Relaxed point defects in GeBi2S4 (R3m)

Each is one defect in a periodic cell, named by the atoms that it adds and removes. Nearby atoms may have rearranged, and its site needn't be the most stable one. Unless it was free, the lattice is the bulk crystal's, which may come from another functional.

Ge in place of one Bi atom (Bi13Ge8S28, charge +1), relaxed in r2SCAN+rVV10:
49
Lattice="-9.8317 -3.4058 0 -7.8654 6.8116 0 -1.9663 -1.1353 -12.8692" pbc="T T T"
S -9.802 -3.397 -11.969
Ge -11.753 2.263 -12.05
S -15.876 -0.069 -11.897
S -7.688 -0.09 -11.918
S -11.791 0.109 -11.868
S -3.905 0.207 -11.921
S -13.597 3.365 -11.87
S -9.882 3.32 -11.85
S -11.805 -2.427 -8.959
S -7.862 -2.303 -9.005
S -13.797 1.118 -8.959
S -9.853 1.101 -8.964
S -5.926 1.137 -8.997
S -8.036 4.595 -8.956
S -11.696 4.607 -8.927
Bi -13.74 -1.191 -7.555
Bi -9.862 -1.207 -7.551
Bi -5.864 -1.131 -7.564
Bi -15.804 2.246 -7.561
Bi -7.908 2.313 -7.56
Ge -9.853 5.69 -7.608
Bi -11.801 2.3 -7.523
S -9.823 -3.391 -5.551
S -11.794 -0.013 -5.618
S -7.874 0.003 -5.586
S -3.966 0.006 -5.561
S -13.774 3.385 -5.605
S -5.894 3.406 -5.609
S -9.844 3.357 -5.536
Bi -11.797 -2.298 -3.808
Bi -7.892 -2.269 -3.807
Bi -5.914 1.136 -3.828
Bi -13.735 1.153 -3.796
Bi -9.837 1.166 -3.796
Bi -7.875 4.518 -3.796
Bi -11.802 4.559 -3.786
S -11.798 2.308 -2.268
S -7.909 2.293 -2.264
S -9.819 5.667 -2.28
S -9.841 -1.201 -2.21
S -5.918 -1.075 -2.223
S -15.681 2.284 -2.24
S -3.935 2.283 -2.217
Ge -9.883 -3.151 -0.223
Ge -7.615 -0.078 -0.23
Ge -11.939 0.11 -0.187
Ge -3.759 0.121 -0.203
Ge -13.899 3.237 -0.206
Ge -5.888 3.218 -0.192

Ge in place of one Bi atom (Bi13Ge8S28, charge -1), loosely relaxed in r2SCAN+rVV10:
49
Lattice="-9.8317 -3.4058 0 -7.8654 6.8116 0 -1.9663 -1.1353 -12.8692" pbc="T T T"
S -9.817 -3.402 -11.84
S -15.707 0.006 -11.836
S -11.779 -0.011 -11.839
S -7.843 0.004 -11.837
S -3.906 0.009 -11.849
S -13.746 3.409 -11.823
S -9.809 3.408 -11.843
S -11.81 -2.296 -8.996
S -7.878 -2.281 -8.995
S -13.781 1.128 -8.993
S -9.854 1.12 -8.998
S -5.907 1.109 -8.989
S -11.811 4.528 -8.996
S -7.892 4.52 -8.988
Bi -9.842 -1.144 -7.554
Bi -13.782 -1.166 -7.517
Bi -5.903 -1.138 -7.525
Bi -15.719 2.264 -7.52
Bi -11.817 2.262 -7.528
Bi -7.889 2.278 -7.51
Bi -9.841 5.658 -7.525
S -9.834 -3.407 -5.619
S -11.804 -0.009 -5.619
S -7.874 0 -5.618
S -3.945 0.013 -5.636
S -13.775 3.393 -5.631
S -9.828 3.393 -5.636
S -5.906 3.403 -5.616
Bi -11.826 -2.313 -3.78
Bi -7.829 -2.258 -3.779
Bi -5.869 1.096 -3.794
Bi -13.755 1.193 -3.788
Bi -9.87 1.182 -3.777
Bi -7.936 4.535 -3.788
Ge -11.811 4.543 -3.715
S -5.782 -1.184 -2.33
S -9.835 -1.121 -2.288
S -15.747 2.282 -2.284
S -7.866 2.276 -2.284
S -3.929 2.29 -2.283
S -11.807 2.419 -2.325
S -9.953 5.618 -2.323
Ge -11.782 0.005 -0.086
Ge -7.851 -0.008 -0.083
Ge -3.921 -0.002 -0.07
Ge -17.684 3.405 -0.087
Ge -13.747 3.409 -0.073
Ge -9.83 3.404 -0.068
Ge -5.882 3.407 -0.072
